Relaxed structures from a DFT study of these cases:
- an O vacancy with added 2 H near the interface of amorphous Al2O3 on amorphous InGaZnO4
- an O vacancy near the interface of amorphous Al2O3 on amorphous InGaZnO4

They can include metastable forms and reference structures, such as a clean host or a free molecule. Learned potentials proposed many of the starting structures, and made any amorphous part.

A periodic cell (Al52Ga20H2In20O157Zn20, charge +2), relaxed in r2SCAN:
271
Lattice="11 0 0 0 11 0 0 0 25.6374" pbc="T T T"
O 0.279 9.867 0.205
Ga 8.312 3.717 0.263
O 7.546 9.442 0.261
In 2.58 3.903 0.442
Zn 6.909 0.237 0.585
Zn 3.54 0.517 0.64
O 5.718 7.136 0.715
In 9.417 9.039 0.989
Ga 5.692 5.233 1.115
In 3.558 7.412 1.056
O 1.379 7.668 1.129
O 5.857 3.158 1.202
O 8.954 5.252 1.173
In 10.93 6.093 1.152
O 3.833 5.312 1.305
O 9.162 2.568 1.475
O 3.042 2.156 1.632
Zn 0.07 2.843 1.557
O 3.342 9.794 1.567
O 0.459 0.923 1.689
Zn 1.468 9.592 1.786
O 0.928 4.429 2.198
O 5.866 0.247 2.343
O 9.683 7.518 2.512
O 8.891 10.489 2.492
Ga 5.754 2.076 2.629
O 6.375 5.456 2.914
Ga 10.445 0.273 3.042
Zn 8.447 5.842 2.992
O 4.238 7.603 3.079
Zn 8.939 2.921 3.293
Ga 2.85 2.036 3.426
In 4.256 9.751 3.415
O 0.501 9.737 3.51
O 7.318 1.99 3.739
O 1.091 6.702 3.74
O 4.572 2.627 3.925
Ga 10.798 7.987 3.915
In 7.344 10.745 3.932
Ga 1.376 4.859 3.951
Zn 4.974 4.538 4.107
In 5.999 7.193 4.243
O 3.066 0.365 4.26
O 9.431 4.457 4.307
O 10.165 1.45 4.426
O 1.611 2.944 4.439
Zn 2.896 7.059 4.357
O 6 9.265 4.399
O 3.187 5.112 4.632
O 7.959 6.864 4.906
O 2.974 8.836 5.136
Zn 1.629 10.223 5.118
Ga 6.914 2.485 5.505
Zn 10.714 3.198 5.457
O 6.351 4.204 5.492
O 8.434 10.151 5.625
O 10.606 8.171 5.708
O 6.134 0.871 5.819
Zn 4.16 0.81 5.907
O 0.789 4.902 5.875
In 8.312 5.054 6.017
O 5.061 6.745 6.115
In 2.546 3.749 6.317
In 9.714 0.583 6.351
O 8.638 2.59 6.373
In 8.666 8.204 6.525
H 3.223 1.955 6.553
Zn 0.336 6.596 6.705
O 0.648 10.782 6.684
In 3.91 8.245 6.923
O 4.415 10.335 7.18
O 0.665 2.66 7.315
H 0.949 1.727 7.383
Zn 5.579 5.34 7.415
O 9.453 6.316 7.371
O 1.727 7.75 7.583
In 6.597 10.728 7.561
O 4.057 4.078 7.679
O 7.12 8.71 7.803
O 7.37 4.569 7.871
Ga 0.805 9.383 7.894
O 8.563 0.513 8.119
In 8.018 2.625 8.517
O 6.081 1.833 8.555
O 10.143 9.096 8.689
Ga 4.434 2.648 8.756
Zn 8.53 5.602 9.037
O 4.193 8.403 9.009
Ga 3.971 10.322 9.035
O 3.469 1.153 9.281
O 5.79 6.162 9.261
O 2.023 9.827 9.261
In 0.271 3.161 9.54
O 9.349 3.832 9.585
Zn 2.298 7.727 9.584
O 0.064 1.125 9.699
In 6.304 8.171 9.678
O 5.827 10.358 9.67
In 9.444 10.92 9.973
O 1.999 4 10.065
Zn 1.793 0.465 10.221
Ga 10.028 7.926 10.183
O 8.34 7.097 10.258
O 4.653 3.506 10.437
O 0.552 6.957 10.369
Zn 6.175 1.096 10.536
Ga 4.774 5.358 10.524
O 8.087 1.466 10.556
O 3.258 6.514 10.8
O 9.802 9.392 11.346
Ga 3.056 3.014 11.35
In 1.427 5.491 11.65
O 2.206 1.467 11.774
In 9.049 2.759 11.856
O 3.34 9.419 11.886
O 10.938 3.695 11.971
Zn 7.61 6.327 12.035
Ga 4.248 7.624 12.025
O 5.888 8.594 11.953
O 5.513 6.033 12.114
O 5.22 1.272 12.192
O 8.143 4.555 12.412
Zn 4.916 10.397 12.498
O 2.954 4.315 12.598
O 10.141 1.128 12.83
Ga 0.968 1.281 13.117
Ga 9.809 8.958 13.146
O 8.295 7.8 13.223
O 0.544 8.245 13.429
Ga 2.25 9.116 13.369
Zn 4.42 5.01 13.546
O 3.262 7.339 13.519
O 0.565 5.594 13.595
Ga 5.934 2.06 13.673
O 7.802 2.199 13.738
Al 10.975 3.978 13.776
Ga 6.688 8.492 13.781
O 5.902 3.855 14.004
O 1.505 10.76 13.952
Al 7.751 4.11 14.083
O 6.225 10.248 14.067
O 1.029 2.676 14.282
O 9.508 9.934 14.641
Al 0.623 6.944 14.664
In 9.3 1.046 14.835
O 9.488 3.865 14.776
O 7.469 5.624 15.039
O 3.131 9.254 15.095
O 5.747 7.662 15.224
O 5.316 1.49 15.355
O 4.164 5.741 15.402
Al 3.656 7.536 15.35
O 10.205 7.232 15.637
O 1.979 6.768 15.72
Al 1.98 10.457 15.696
Al 6.161 10.967 15.685
O 3.085 3.441 15.826
Al 5.858 5.744 15.886
Al 1.405 2.566 16.07
Al 2.481 5.076 16.132
Al 8.631 6.514 16.092
Al 9.856 8.979 16.131
O 7.81 0.304 16.223
O 2.264 1.048 16.278
O 10.555 1.897 16.371
Al 4.605 2.797 16.413
O 0.707 4.288 16.363
O 8.198 8.277 16.371
O 0.502 9.668 16.378
Al 9.878 3.599 16.646
O 5.773 4.125 16.778
O 5.524 9.786 16.808
Al 6.534 8.275 16.949
O 8.094 2.779 17.18
O 8.918 5.126 17.181
O 3.955 7.699 17.296
O 6.671 6.449 17.371
Al 7.31 4.267 17.632
O 2.735 10.197 17.664
Al 7.91 1.146 17.777
O 4.311 1.955 17.918
O 2.603 5.24 17.889
Al 4.192 9.338 17.865
Al 2.647 1.082 18.137
O 1.535 2.552 18.093
Al 0.997 9.589 18.09
Al 2.76 6.9 18.365
O 10.285 3.483 18.506
Al 1.138 4.327 18.504
O 10.173 9.081 18.501
O 1.389 7.961 18.576
O 6.493 0.547 18.65
O 9.341 0.8 18.739
Al 10.9 1.797 18.718
O 6.76 8.531 18.728
O 0.103 5.752 18.83
O 0.867 0.192 18.854
Al 7.21 6.804 19.148
Al 9.462 5.037 19.206
O 7.469 4.73 19.325
O 8.944 6.831 19.326
Al 10.698 7.427 19.256
Al 5.124 1.525 19.466
O 4.558 9.354 19.64
Al 9.482 10.281 19.637
Al 6.39 9.987 19.801
O 3.358 0.89 19.872
O 3.474 6.763 19.97
O 1.852 4.262 20.295
O 5.99 2.809 20.449
O 5.965 6.398 20.354
O 0.435 1.888 20.491
O 8.003 10.186 20.518
Al 0.97 0.17 20.733
Al 6.157 4.628 20.778
Al 4.855 7.768 20.757
O 2.085 9.747 20.849
O 5.582 0.361 20.885
O 9.777 4.699 20.93
Al 3.764 10.479 20.939
Al 2.945 5.461 21.031
O 0.121 7.453 20.983
O 10.45 10.314 21.07
Al 1.316 3.018 21.435
O 6.203 8.787 21.479
O 4.377 4.571 21.626
Al 6.602 1.663 21.802
Al 0.072 5.762 21.795
Al 1.682 8.145 21.758
O 3.625 8.23 22.026
Al 7.604 9.609 22.138
O 8.27 2.327 22.23
O 1.839 6.264 22.155
O 7.188 4.841 22.304
Al 8.874 4.181 22.369
O 0.993 0.416 22.55
O 2.693 2.436 22.471
O 0.46 3.974 22.617
O 3.877 10.92 22.749
Al 4.147 3.349 22.89
Al 10.611 10.188 22.859
O 7.01 0.092 23.029
O 9.059 9.042 22.998
O 5.619 2.389 23.119
O 9.792 5.903 23.081
Al 2.471 0.836 23.284
O 0.766 8.805 23.264
Al 4.148 7.881 23.643
Al 6.581 5.721 23.724
O 5.032 6.414 23.666
Al 9.272 7.42 23.747
Al 5.354 10.795 23.724
Al 8.687 1.67 23.838
O 9.988 0.49 24.18
O 9.32 3.513 24.192
O 7.587 7.12 24.229
Al 0.104 3.908 24.297
O 5.357 9.097 24.275
O 4.063 3.44 24.668
O 2.827 7.999 24.775
O 2.158 0.486 24.942
Al 5.719 2.629 25.009
Al 1.045 8.337 24.988
O 6.69 4.555 25.112
O 5.192 0.787 25.216
O 7.497 1.927 25.157
O 0.981 5.11 25.224
O 10.265 7.604 25.218
Al 6.542 8.17 25.224
O 0.627 2.538 25.284
Al 0.447 0.699 25.441

A periodic cell (Al52Ga20H2In20O157Zn20, charge +2), relaxed in r2SCAN:
271
Lattice="11 0 0 0 11 0 0 0 25.6374" pbc="T T T"
O 7.548 9.434 0.229
O 0.287 9.865 0.21
Ga 8.309 3.692 0.278
In 2.58 3.864 0.472
Zn 6.938 0.228 0.565
Zn 3.567 0.458 0.641
O 5.692 7.143 0.683
In 9.408 9.024 0.976
O 5.871 3.171 1.149
Ga 5.71 5.248 1.052
O 8.97 5.24 1.134
In 10.934 6.077 1.149
In 3.548 7.387 1.065
O 1.375 7.649 1.128
O 3.852 5.274 1.345
O 9.106 2.558 1.542
Zn 10.991 2.847 1.585
O 3.326 9.754 1.578
O 0.482 0.933 1.702
O 3.214 2.12 1.717
Zn 1.452 9.56 1.797
O 0.957 4.387 2.188
O 5.816 0.209 2.298
O 8.851 10.493 2.45
Ga 5.626 2.028 2.485
O 9.645 7.502 2.493
O 6.377 5.479 2.854
Ga 10.414 0.259 3.008
Zn 8.446 5.786 2.974
O 4.228 7.566 3.099
Zn 8.879 2.839 3.41
In 4.235 9.72 3.427
Ga 2.815 2.002 3.487
O 0.452 9.709 3.49
O 7.181 1.982 3.714
O 1.042 6.682 3.714
Zn 4.877 4.675 3.895
Ga 10.739 7.958 3.909
In 7.323 10.774 3.927
O 4.615 2.655 3.951
Ga 1.309 4.837 3.96
O 9.413 4.474 4.244
O 3.029 0.33 4.274
Zn 2.84 7.058 4.35
In 6.005 7.197 4.277
O 10.111 1.421 4.382
O 5.998 9.268 4.375
O 1.589 2.927 4.479
O 3.14 5.106 4.597
O 7.933 6.818 4.935
O 2.941 8.823 5.146
Zn 1.548 10.158 5.111
Ga 6.182 2.52 5.209
O 6.25 4.282 5.434
Zn 10.729 3.208 5.615
O 8.385 10.162 5.629
O 10.57 8.17 5.699
O 5.995 0.844 5.815
O 0.781 4.922 5.878
Zn 3.993 0.651 6.009
In 8.304 4.928 5.992
O 5.004 6.747 6.116
In 9.684 0.608 6.335
In 2.562 3.8 6.337
H 3.326 2.014 6.473
O 9.044 2.709 6.52
In 8.621 8.178 6.515
Zn 0.279 6.599 6.725
O 0.621 10.78 6.681
In 3.84 8.199 6.965
O 4.381 10.256 7.233
O 0.909 2.734 7.425
Zn 5.575 5.347 7.393
O 9.411 6.289 7.357
H 1.125 1.787 7.487
O 1.687 7.749 7.598
In 6.569 10.732 7.56
O 4.078 4.07 7.69
O 7.333 4.527 7.832
O 7.084 8.706 7.796
Ga 0.777 9.395 7.908
O 8.52 0.491 8.101
In 8.045 2.611 8.458
O 6.087 1.817 8.557
O 10.119 9.092 8.693
Ga 4.442 2.631 8.765
Zn 8.482 5.585 9.012
O 4.16 8.37 9.056
Ga 3.952 10.287 9.096
O 3.456 1.136 9.251
O 5.795 6.148 9.252
O 1.992 9.829 9.281
In 0.253 3.204 9.549
O 9.313 3.838 9.614
Zn 2.261 7.731 9.623
O 0.031 1.153 9.659
In 6.297 8.161 9.679
O 5.808 10.344 9.688
In 9.433 10.918 9.956
O 1.987 4.027 10.095
Zn 1.76 0.51 10.181
O 8.319 7.087 10.246
Ga 10.004 7.919 10.185
O 4.64 3.498 10.442
O 0.533 6.958 10.387
Zn 6.188 1.094 10.531
O 8.09 1.453 10.549
Ga 4.767 5.352 10.512
O 3.25 6.502 10.813
O 9.788 9.392 11.34
Ga 3.041 3.027 11.361
In 1.425 5.496 11.672
O 2.194 1.471 11.757
In 9.04 2.765 11.836
O 3.349 9.413 11.879
O 10.931 3.696 11.976
Zn 7.607 6.321 12.03
Ga 4.251 7.615 12.024
O 5.893 8.581 11.959
O 5.511 6.022 12.104
O 5.227 1.264 12.188
O 8.144 4.556 12.421
Zn 4.932 10.389 12.491
O 2.946 4.309 12.627
O 10.141 1.133 12.825
Ga 0.966 1.282 13.11
Ga 9.811 8.957 13.139
O 8.302 7.792 13.223
O 0.548 8.245 13.427
Ga 2.256 9.119 13.364
Zn 4.428 5.005 13.544
O 3.262 7.341 13.52
O 0.557 5.591 13.608
Ga 5.937 2.055 13.668
O 7.803 2.197 13.735
Al 10.966 3.973 13.775
Ga 6.696 8.487 13.783
O 1.51 10.762 13.946
O 5.903 3.85 14.01
Al 7.752 4.105 14.087
O 6.234 10.243 14.067
O 1.024 2.673 14.283
O 9.51 9.936 14.632
Al 0.626 6.947 14.667
In 9.303 1.05 14.827
O 9.486 3.86 14.784
O 7.471 5.621 15.043
O 3.131 9.254 15.095
O 5.75 7.66 15.226
Al 3.657 7.536 15.349
O 5.32 1.487 15.353
O 4.166 5.741 15.401
O 10.207 7.235 15.638
O 1.982 6.768 15.722
Al 1.978 10.458 15.692
Al 6.168 10.966 15.683
O 3.087 3.439 15.826
Al 5.859 5.744 15.887
Al 1.405 2.565 16.069
Al 2.486 5.075 16.131
Al 8.634 6.514 16.091
Al 9.856 8.982 16.121
O 7.817 0.303 16.221
O 2.265 1.047 16.278
O 10.557 1.895 16.375
Al 4.609 2.795 16.409
O 0.712 4.286 16.374
O 8.2 8.278 16.368
O 0.5 9.671 16.378
Al 9.878 3.596 16.648
O 5.774 4.125 16.78
O 5.528 9.787 16.807
Al 6.535 8.274 16.948
O 8.096 2.78 17.181
O 8.922 5.128 17.183
O 3.959 7.701 17.295
O 6.674 6.449 17.373
Al 7.313 4.27 17.63
O 2.736 10.198 17.666
Al 7.915 1.146 17.775
O 4.315 1.953 17.915
O 2.609 5.24 17.889
Al 4.194 9.34 17.862
Al 2.651 1.083 18.135
O 1.538 2.55 18.096
Al 0.997 9.591 18.09
Al 2.763 6.902 18.361
O 10.288 3.483 18.508
Al 1.138 4.329 18.493
O 10.178 9.083 18.51
O 6.498 0.547 18.649
O 1.392 7.963 18.575
O 9.344 0.803 18.741
Al 10.904 1.798 18.718
O 6.764 8.532 18.727
O 0.106 5.755 18.825
O 0.868 0.192 18.858
Al 7.214 6.807 19.148
Al 9.467 5.039 19.203
O 7.473 4.731 19.324
O 8.948 6.832 19.331
Al 10.701 7.429 19.256
Al 5.128 1.526 19.462
O 4.562 9.356 19.639
Al 9.489 10.286 19.64
Al 6.395 9.989 19.797
O 3.361 0.894 19.871
O 3.476 6.767 19.966
O 1.848 4.268 20.294
O 5.999 2.808 20.444
O 5.968 6.399 20.353
O 0.436 1.888 20.495
O 8.008 10.187 20.516
Al 0.974 0.172 20.736
Al 6.165 4.626 20.768
Al 4.859 7.77 20.754
O 5.585 0.362 20.883
O 9.791 4.697 20.926
O 2.088 9.749 20.85
Al 3.767 10.483 20.934
Al 2.948 5.463 21.024
O 0.127 7.453 20.983
O 10.453 10.32 21.078
Al 1.316 3.023 21.433
O 6.208 8.787 21.478
O 4.38 4.572 21.618
Al 6.61 1.664 21.798
Al 0.08 5.761 21.791
Al 1.688 8.146 21.754
O 3.627 8.229 22.025
Al 7.612 9.61 22.134
O 8.281 2.328 22.231
O 1.845 6.263 22.154
O 7.202 4.839 22.289
Al 8.89 4.181 22.367
O 2.694 2.44 22.469
O 1.002 0.415 22.558
O 0.462 3.97 22.625
O 3.878 10.924 22.744
Al 4.143 3.358 22.887
Al 10.62 10.19 22.864
O 7.011 0.091 23.022
O 9.066 9.047 22.999
O 5.621 2.401 23.108
O 9.796 5.9 23.078
Al 2.48 0.843 23.287
O 0.774 8.805 23.265
Al 4.143 7.87 23.64
Al 6.593 5.725 23.698
O 5.038 6.407 23.653
Al 9.278 7.42 23.739
Al 5.358 10.788 23.71
Al 8.713 1.682 23.837
O 10.006 0.499 24.193
O 9.338 3.502 24.203
O 7.589 7.124 24.211
Al 0.12 3.913 24.308
O 5.347 9.095 24.262
O 4.056 3.434 24.669
O 2.828 7.983 24.779
O 2.177 0.511 24.956
Al 5.723 2.624 24.978
Al 1.047 8.327 24.985
O 7.507 1.923 25.146
O 6.704 4.565 25.086
O 5.201 0.783 25.202
O 1.006 5.113 25.227
O 10.271 7.602 25.21
Al 6.535 8.17 25.199
O 0.647 2.553 25.323
Al 0.464 0.703 25.458

A periodic cell (Al52Ga20H2In20O157Zn20, charge +3, net moment 1 μB), relaxed in r2SCAN:
271
Lattice="11 0 0 0 11 0 0 0 25.6374" pbc="T T T"
Ga 8.304 3.693 0.233
O 0.258 9.854 0.21
O 7.522 9.422 0.269
In 2.57 3.891 0.413
Zn 6.888 0.22 0.566
Zn 3.529 0.486 0.608
O 5.712 7.117 0.739
In 9.396 9.023 0.977
Ga 5.679 5.21 1.11
In 10.902 6.077 1.126
In 3.541 7.381 1.051
O 1.36 7.647 1.136
O 5.844 3.143 1.202
O 8.931 5.222 1.166
O 3.819 5.284 1.317
O 9.162 2.536 1.442
Zn 0.066 2.835 1.539
O 3.045 2.137 1.597
O 3.318 9.785 1.571
O 0.463 0.916 1.692
Zn 1.446 9.571 1.782
O 0.895 4.43 2.193
O 5.844 0.219 2.343
O 9.646 7.498 2.513
O 8.88 10.466 2.496
Ga 5.715 2.048 2.614
O 6.345 5.423 2.939
Ga 10.428 0.272 3.029
Zn 8.419 5.829 2.972
O 4.214 7.58 3.083
Zn 8.894 2.926 3.232
Ga 2.806 2.007 3.375
In 4.234 9.736 3.404
O 0.474 9.727 3.504
O 7.295 1.971 3.717
O 1.057 6.69 3.778
O 4.525 2.587 3.918
Ga 1.344 4.844 3.941
Ga 10.765 7.979 3.905
In 7.331 10.713 3.914
Zn 4.926 4.508 4.076
In 5.972 7.184 4.233
O 3.031 0.371 4.287
O 9.333 4.444 4.291
O 10.114 1.423 4.433
O 1.545 2.894 4.378
Zn 2.869 7.033 4.353
O 5.967 9.258 4.413
O 3.147 5.078 4.643
O 7.908 6.85 4.94
O 2.95 8.828 5.109
Zn 1.589 10.196 5.106
Zn 10.615 3.187 5.431
Ga 6.949 2.454 5.478
O 6.22 4.114 5.571
O 10.581 8.175 5.702
O 8.366 10.147 5.667
Zn 4.168 0.804 5.839
O 6.124 0.878 5.833
O 0.735 4.842 5.857
In 8.264 5.043 6.024
O 5.042 6.769 6.141
In 9.716 0.546 6.348
In 2.449 3.587 6.256
O 8.638 2.622 6.377
In 8.655 8.187 6.542
H 5.01 3.788 6.714
Zn 0.332 6.575 6.665
O 0.65 10.766 6.691
In 3.865 8.29 6.903
O 4.387 10.384 7.165
O 0.674 2.598 7.312
H 0.923 1.657 7.415
O 4.314 3.913 7.44
O 9.457 6.3 7.352
In 6.621 10.706 7.541
Zn 5.726 5.694 7.563
O 1.718 7.74 7.568
O 7.107 8.678 7.831
O 7.351 4.623 7.898
Ga 0.798 9.366 7.899
O 8.583 0.519 8.117
In 8.048 2.638 8.521
O 6.148 1.8 8.567
O 10.143 9.095 8.701
Ga 4.523 2.582 8.789
Zn 8.6 5.617 9.049
O 4.209 8.409 8.976
Ga 3.973 10.324 9.024
O 3.45 1.163 9.227
O 2.033 9.819 9.256
O 5.811 6.202 9.401
In 0.29 3.158 9.572
O 9.377 3.846 9.558
Zn 2.316 7.733 9.58
O 0.092 1.121 9.696
O 5.824 10.37 9.659
In 6.324 8.223 9.751
O 2.034 4.017 10.009
In 9.473 10.923 9.973
Zn 1.8 0.435 10.242
Ga 10.045 7.939 10.211
O 8.365 7.104 10.274
O 4.653 3.528 10.386
O 0.571 6.967 10.363
Zn 6.251 1.044 10.582
O 8.13 1.476 10.556
Ga 4.774 5.364 10.632
O 3.273 6.543 10.813
Ga 3.054 3.019 11.315
O 9.819 9.409 11.361
In 1.441 5.516 11.652
O 2.215 1.478 11.76
In 9.065 2.758 11.889
O 3.338 9.436 11.894
O 10.964 3.711 11.952
O 5.89 8.616 11.955
Zn 7.631 6.335 12.058
Ga 4.252 7.648 12.056
O 5.231 1.282 12.182
O 5.519 6.056 12.188
O 8.144 4.553 12.404
O 3.006 4.344 12.534
Zn 4.888 10.418 12.545
O 10.158 1.137 12.835
Ga 0.984 1.288 13.121
O 8.297 7.821 13.223
Ga 9.815 8.975 13.168
O 0.541 8.248 13.431
Ga 2.242 9.118 13.379
O 3.245 7.346 13.527
Zn 4.411 5.002 13.596
O 0.589 5.604 13.594
Ga 5.943 2.06 13.678
O 7.81 2.199 13.735
Al 10.992 3.991 13.777
Ga 6.697 8.506 13.802
O 1.516 10.768 13.95
O 5.909 3.853 13.997
Al 7.753 4.119 14.084
O 6.218 10.262 14.071
O 1.057 2.694 14.264
Al 0.621 6.952 14.675
O 9.513 9.943 14.663
In 9.302 1.048 14.846
O 9.495 3.874 14.758
O 7.469 5.637 15.031
O 3.146 9.268 15.09
O 5.743 7.673 15.226
O 5.311 1.497 15.352
O 4.164 5.755 15.415
Al 3.654 7.549 15.362
O 10.203 7.239 15.646
O 1.978 6.782 15.73
Al 1.994 10.467 15.7
Al 6.155 10.977 15.695
O 3.09 3.459 15.815
Al 5.862 5.76 15.891
Al 1.411 2.578 16.062
Al 2.472 5.087 16.14
Al 8.625 6.525 16.097
O 7.805 0.311 16.223
Al 9.861 8.987 16.168
O 2.275 1.063 16.269
O 0.707 4.298 16.34
O 10.565 1.909 16.355
Al 4.605 2.81 16.411
O 8.192 8.289 16.362
O 0.519 9.67 16.367
Al 9.884 3.609 16.639
O 5.779 4.135 16.77
O 5.521 9.792 16.812
Al 6.535 8.287 16.956
O 8.098 2.782 17.17
O 8.917 5.128 17.174
O 3.952 7.706 17.3
O 6.677 6.461 17.369
Al 7.313 4.266 17.629
O 2.739 10.208 17.655
Al 7.906 1.153 17.776
O 4.311 1.969 17.913
O 2.598 5.243 17.894
Al 4.192 9.344 17.87
Al 2.651 1.093 18.13
O 1.534 2.559 18.084
Al 1.005 9.595 18.079
Al 2.756 6.905 18.369
O 10.288 3.487 18.498
Al 1.14 4.329 18.517
O 10.161 9.084 18.457
O 6.489 0.555 18.649
O 1.386 7.97 18.578
O 9.342 0.801 18.727
Al 10.899 1.8 18.712
O 6.76 8.538 18.732
O 0.866 0.193 18.845
O 0.103 5.755 18.826
Al 7.209 6.809 19.149
Al 9.461 5.041 19.199
Al 10.697 7.43 19.248
O 7.466 4.737 19.32
O 8.944 6.837 19.317
Al 5.12 1.534 19.46
O 4.556 9.359 19.643
Al 9.476 10.277 19.618
Al 6.387 9.995 19.801
O 3.36 0.896 19.863
O 3.469 6.766 19.971
O 1.851 4.26 20.296
O 5.982 2.818 20.441
O 5.964 6.405 20.357
O 0.43 1.885 20.483
O 8.002 10.188 20.512
Al 0.962 0.165 20.723
Al 6.152 4.634 20.774
Al 4.85 7.772 20.759
O 2.086 9.748 20.847
O 5.582 0.368 20.885
O 9.771 4.699 20.922
Al 3.761 10.488 20.931
Al 2.94 5.463 21.033
O 0.116 7.453 20.976
O 10.449 10.294 21.051
Al 1.311 3.012 21.43
O 6.195 8.796 21.485
O 4.374 4.576 21.63
Al 6.596 1.671 21.787
Al 0.064 5.76 21.789
Al 1.679 8.142 21.752
O 3.617 8.218 22.03
Al 7.606 9.608 22.132
O 8.264 2.321 22.214
O 1.829 6.261 22.154
O 7.181 4.835 22.302
Al 8.869 4.171 22.358
O 0.977 0.412 22.539
O 2.686 2.426 22.466
O 0.45 3.966 22.607
O 3.873 10.915 22.742
Al 10.605 10.175 22.843
Al 4.14 3.34 22.877
O 7.022 0.091 23.035
O 9.054 9.03 22.991
O 5.613 2.381 23.111
O 9.786 5.893 23.078
Al 2.459 0.822 23.272
O 0.762 8.8 23.262
Al 4.135 7.878 23.647
Al 6.572 5.71 23.722
O 5.027 6.416 23.698
Al 9.26 7.408 23.738
Al 5.354 10.786 23.709
Al 8.658 1.633 23.816
O 9.974 0.472 24.172
O 9.309 3.496 24.18
O 7.58 7.105 24.235
Al 0.091 3.89 24.283
O 5.344 9.092 24.281
O 4.058 3.434 24.656
O 2.814 7.99 24.784
O 2.138 0.459 24.928
Al 5.708 2.62 24.998
Al 1.032 8.328 24.983
O 7.483 1.915 25.149
O 6.674 4.537 25.108
O 5.183 0.776 25.206
O 0.967 5.092 25.214
O 10.253 7.592 25.213
Al 6.52 8.147 25.223
O 0.623 2.524 25.274
Al 0.431 0.685 25.429
